Relaxed crystal structures

Ba2SnTe3 (C2/m), relaxed in r2SCAN+rVV10:
{"group": "C2/m", "cell": {"a": 8.33, "b": 14.431, "c": 8.361, "beta": 109.46}, "sites": [["Ba", "2a", 0, 0, 0], ["Ba", "2d", 0, 0.5, 0.5], ["Ba", "4g", 0, 0.3363, 0], ["Sn", "4h", 0, 0.1679, 0.5], ["Te", "4i", 0.2299, 0, 0.732], ["Te", "8j", 0.2478, 0.1738, 0.2651]]}
